Relaxed crystal structures

CaIn5O8 (F-43m), relaxed in r2SCAN:
{"group": "F-43m", "cell": {"a": 9.275}, "sites": [["Ca", "4a", 0, 0, 0], ["In", "4c", 0.25, 0.25, 0.25], ["In", "16e", 0.6262, 0.6262, 0.6262], ["O", "16e", 0.3859, 0.3859, 0.3859], ["O", "16e", 0.8609, 0.8609, 0.8609]]}

Ca11Au4In9 (Cmmm), relaxed in r2SCAN:
{"group": "Cmmm", "cell": {"a": 15.099, "b": 22.682, "c": 3.68}, "sites": [["Ca", "2a", 0, 0, 0], ["Ca", "4g", 0.3091, 0, 0], ["Ca", "4i", 0, 0.1598, 0], ["Ca", "4i", 0, 0.3741, 0], ["Ca", "8p", 0.2375, 0.1738, 0], ["Au", "8q", 0.1541, 0.398, 0.5], ["In", "2c", 0.5, 0, 0.5], ["In", "8q", 0.1006, 0.2662, 0.5], ["In", "8q", 0.1484, 0.0689, 0.5]]}

Ca11Cd4In9 (Cmmm), relaxed in r2SCAN:
{"group": "Cmmm", "cell": {"a": 15.067, "b": 22.666, "c": 3.89}, "sites": [["Ca", "2a", 0, 0, 0], ["Ca", "4g", 0.28, 0, 0], ["Ca", "4i", 0, 0.1629, 0], ["Ca", "4i", 0, 0.3617, 0], ["Ca", "8p", 0.2351, 0.1745, 0], ["Cd", "8q", 0.1497, 0.4025, 0.5], ["In", "2c", 0.5, 0, 0.5], ["In", "8q", 0.1042, 0.2643, 0.5], ["In", "8q", 0.1388, 0.0737, 0.5]]}

Ca2InGe2 (P4/mbm), relaxed in r2SCAN:
{"group": "P4/mbm", "cell": {"a": 7.275, "c": 4.526}, "sites": [["Ca", "4g", 0.1745, 0.6745, 0], ["In", "2b", 0, 0, 0.5], ["Ge", "4h", 0.378, 0.878, 0.5]]}

Ca2InGe2 (P4/mbm), relaxed in PBEsol:
{"group": "P4/mbm", "cell": {"a": 7.227, "c": 4.476}, "sites": [["Ca", "4g", 0.174, 0.674, 0], ["In", "2b", 0, 0, 0.5], ["Ge", "4h", 0.3766, 0.8766, 0.5]]}

CaPtIn (Pnma), relaxed in r2SCAN:
{"group": "Pnma", "cell": {"a": 7.282, "b": 4.395, "c": 8.382}, "sites": [["Ca", "4c", 0.0307, 0.25, 0.1771], ["Pt", "4c", 0.2685, 0.25, 0.8763], ["In", "4c", 0.1483, 0.25, 0.5647]]}

CaCuIn5 (P4/mmm), relaxed in r2SCAN:
{"group": "P4/mmm", "cell": {"a": 4.688, "c": 7.521}, "sites": [["Ca", "1a", 0, 0, 0], ["Cu", "1b", 0, 0, 0.5], ["In", "1c", 0.5, 0.5, 0], ["In", "4i", 0, 0.5, 0.3009]]}

CaLa2In3 (P-3m1), relaxed in r2SCAN:
{"group": "P-3m1", "cell": {"a": 5.538, "c": 13.643}, "sites": [["Ca", "2d", "1/3", "2/3", 0.1673], ["La", "1a", 0, 0, 0], ["La", "1b", 0, 0, 0.5], ["La", "2d", "1/3", "2/3", 0.6754], ["In", "2c", 0, 0, 0.2476], ["In", "2d", "1/3", "2/3", 0.4171], ["In", "2d", "1/3", "2/3", 0.9185]]}

CaLa2In3 (P4/mmm), relaxed in r2SCAN:
{"group": "P4/mmm", "cell": {"a": 3.843, "c": 12.218}, "sites": [["Ca", "1a", 0, 0, 0], ["La", "2g", 0, 0, 0.3258], ["In", "2h", 0.5, 0.5, 0.1519], ["In", "1d", 0.5, 0.5, 0.5]]}

CaPr2In3 (P4/mmm), relaxed in r2SCAN:
{"group": "P4/mmm", "cell": {"a": 3.813, "c": 12.02}, "sites": [["Ca", "1a", 0, 0, 0], ["Pr", "2g", 0, 0, 0.328], ["In", "2h", 0.5, 0.5, 0.1565], ["In", "1d", 0.5, 0.5, 0.5]]}
